Li4ScIn3Te8 (C2/m)

This crystal was derived from LiScTe2 (P-3m1; itself a constructed crystal) by rearranging the Li and Sc atoms into a pattern of space group Pnnm, then replacing 75% of the Sc by In in an ordered pattern.

Method
Our DFT code relaxed the cell in HSE06, with our DFT code's soft PAW datasets, plane waves to 420 eV, Gaussian smearing of 0.02 eV. A copy was also relaxed with r2SCAN (our DFT code) and the machine-learned potential PET-OMAD-S.

Computing times, on virtual CPUs of a shared AMD EPYC server
Method | k-points | One run
HSE06 (our DFT code) | 4×4×4 | 1.9 min on 6 CPUs
r2SCAN (our DFT code) | 4×4×4 | 78 s on 2 CPUs
MS0 (VASP) | 4×4×4 | not given
HISS+SOC (our DFT code) | 2×2×2 | 2.8 min on 6 CPUs
PET-OMAD-S | n/a | under 1 s on 1 CPU
One run is the wall time to compute the 16-atom cell from scratch, at fixed geometry with those k-points, plus any analysis of its bands, orbitals and charges, which differs between methods.

Spin-orbit coupling is left out of the properties listed below, though the crystal holds Te.

Structure
The crystal is monoclinic (C2/m). Its primitive cell in fractional coordinates:
a, b, c = 8.092, 8.092, 8.459 Å; α, β, γ = 75.58°, 73.94°, 116.77°
Li 0.9946 0.0002 0.0051
Li 0.5054 0.4998 0.9949
Li 0.75 0.25 0.5
Li 0.25 0.75 0.5
In 0.998 0.998 0.5
In 0.502 0.502 0.5
In 0.75 0.25 0
Sc 0.25 0.75 0
Te 0.9529 0.7157 0.3314
Te 0.4499 0.2176 0.3324
Te 0.4625 0.195 0.8355
Te 0.9695 0.702 0.8355
Te 0.0375 0.305 0.1645
Te 0.5305 0.798 0.1645
Te 0.0501 0.2824 0.6676
Te 0.5471 0.7843 0.6686

Properties
Property | Method and value
Band gap (eV) | HSE06 gives 0.51, r2SCAN gives 0.30
Formation energy (eV/atom) | HSE06 gives −0.795, r2SCAN gives −0.818, PET-OMAD-S gives −0.669
Volume per atom (Å³) | HSE06 gives 26.74, r2SCAN gives 27.10, PET-OMAD-S gives 26.13
Bulk modulus (GPa) | PET-OMAD-S gives 39

In HSE06 the gap is nearly direct in this ordered cell.

Stability
At 0 K, PBEsol in our DFT code finds no imaginary vibration at the zone centre. Its HSE06 energy of mixing from LiScTe2 and LiInTe2 in the Pnnm structure is +9 meV/atom.